Relaxed structures: GaSb/In0.0625Al0.9375As on In0.5625Ga0.4375As(110)

Each layer is strained to the substrate's lattice, and an alloy is one quasirandom cell.

Bulk In0.0625Al0.9375As, strained in its (110) plane (In0.0625Al0.9375As), relaxed in r2SCAN+rVV10:
{"group": "Pmm2", "cell": {"a": 7.902, "b": 8.338, "c": 11.792}, "sites": [["Al", "1a", 0, 0, 0.4987], ["Al", "1b", 0, 0.5, 0.4984], ["Al", "1b", 0, 0.5, 0.9983], ["Al", "1c", 0.5, 0, 0.4988], ["Al", "1c", 0.5, 0, 0.9997], ["Al", "1d", 0.5, 0.5, 0.4979], ["Al", "1d", 0.5, 0.5, 0.9987], ["Al", "4i", 0.2514, 0.2515, 0.2504], ["Al", "4i", 0.2524, 0.2519, 0.7465], ["As", "2e", 0.2501, 0, 0.6266], ["As", "2e", 0.2609, 0, 0.1338], ["As", "2f", 0.2499, 0.5, 0.1266], ["As", "2f", 0.2518, 0.5, 0.6246], ["As", "2g", 0, 0.2502, 0.3768], ["As", "2g", 0, 0.2624, 0.8691], ["As", "2h", 0.5, 0.2496, 0.8769], ["As", "2h", 0.5, 0.2512, 0.3783], ["In", "1a", 0, 0, 0.9965]]}

A superlattice of the two layers (30 Al, 32 As, 32 Ga, 2 In and 32 Sb atoms), relaxed in r2SCAN:
128
Lattice="8.3382 0 0 0 11.792 0 0 0 33.4775" pbc="T T T"
Ga 4.169 0.098 1.031
Ga 0 5.994 1.029
Ga 4.169 5.997 1.035
Ga 0 0.097 1.056
Sb 2.086 4.428 1.081
Sb 6.252 4.428 1.081
Sb 2.084 10.324 1.084
Sb 6.254 10.324 1.084
Sb 0 1.505 3.281
Sb 4.169 1.5 3.27
Ga 2.086 3.047 3.312
Ga 6.252 3.047 3.312
Sb 0 7.395 3.27
Sb 4.169 7.394 3.273
Ga 2.085 8.939 3.312
Ga 6.253 8.939 3.312
Ga 0 0.089 5.493
Ga 4.169 0.089 5.493
Sb 2.085 4.453 5.523
Sb 6.253 4.453 5.523
Ga 0 5.986 5.493
Ga 4.169 5.985 5.492
Sb 2.084 10.347 5.522
Sb 6.254 10.347 5.522
Sb 0 1.507 7.702
Sb 4.169 1.502 7.713
Ga 2.086 3.036 7.732
Ga 6.252 3.036 7.732
Sb 0 7.395 7.714
Sb 4.169 7.396 7.708
Ga 2.085 8.927 7.731
Ga 6.253 8.927 7.731
Ga 0 0.084 9.901
Ga 4.169 0.085 9.927
Sb 2.085 4.449 9.947
Sb 6.253 4.449 9.947
Ga 0 5.983 9.931
Ga 4.169 5.984 9.92
Sb 2.084 10.345 9.942
Sb 6.254 10.345 9.942
Sb 0 1.492 12.107
Sb 4.169 1.494 12.143
Sb 0 7.399 12.145
Sb 4.169 7.412 12.121
Ga 2.083 3.026 12.159
Ga 6.255 3.026 12.159
Ga 2.081 8.938 12.165
Ga 6.257 8.938 12.165
Ga 0 0.086 14.311
Ga 4.169 5.985 14.31
Ga 4.169 0.093 14.362
Sb 2.09 4.448 14.372
Sb 6.248 4.448 14.372
Ga 0 5.986 14.356
Sb 2.087 10.336 14.396
Sb 6.251 10.336 14.396
Sb 0 1.556 16.472
Sb 4.169 1.473 16.598
Ga 2.106 3.07 16.624
Ga 6.232 3.07 16.624
Sb 4.169 7.319 16.559
Sb 0 7.362 16.593
Ga 2.106 8.901 16.616
Ga 6.232 8.901 16.616
As 2.085 4.405 18.704
As 6.254 4.405 18.704
Al 0 5.788 18.741
Al 4.169 5.784 18.736
As 2.183 10.212 18.692
As 6.155 10.212 18.692
In 0 11.682 18.689
Al 4.169 11.68 18.741
As 4.169 1.446 20.669
As 0 1.525 20.741
Al 2.095 2.885 20.661
Al 6.243 2.885 20.661
As 0 7.342 20.669
As 4.169 7.319 20.679
Al 2.099 8.739 20.662
Al 6.239 8.739 20.662
As 2.093 4.409 22.617
As 6.245 4.409 22.617
Al 0 5.83 22.634
Al 4.169 5.818 22.633
As 2.082 10.289 22.614
As 6.256 10.289 22.614
Al 0 11.735 22.629
Al 4.169 11.722 22.633
As 0 1.522 24.524
As 4.169 1.444 24.603
Al 2.096 2.901 24.581
Al 6.242 2.901 24.581
As 0 7.34 24.601
As 4.169 7.315 24.592
Al 2.1 8.753 24.572
Al 6.238 8.753 24.572
As 2.085 4.393 26.565
As 6.253 4.393 26.565
Al 0 5.829 26.572
Al 4.169 5.823 26.577
As 2.188 10.199 26.565
As 6.15 10.199 26.565
In 0 11.703 26.598
Al 4.169 11.722 26.574
As 4.169 1.447 28.546
As 0 7.334 28.548
Al 2.098 2.906 28.553
Al 6.24 2.906 28.553
As 4.169 7.302 28.573
Al 2.102 8.743 28.551
Al 6.236 8.743 28.551
As 0 1.533 28.671
As 2.089 4.408 30.516
As 6.249 4.408 30.516
Al 0 5.818 30.518
Al 4.169 5.812 30.547
As 2.083 10.294 30.488
As 6.255 10.294 30.488
Al 0 11.716 30.548
Al 4.169 11.711 30.509
As 4.169 1.46 32.449
Al 2.083 2.839 32.426
Al 6.256 2.839 32.426
Al 2.083 8.748 32.42
Al 6.256 8.748 32.42
As 0 1.456 32.486
As 0 7.364 32.451
As 4.169 7.372 32.464
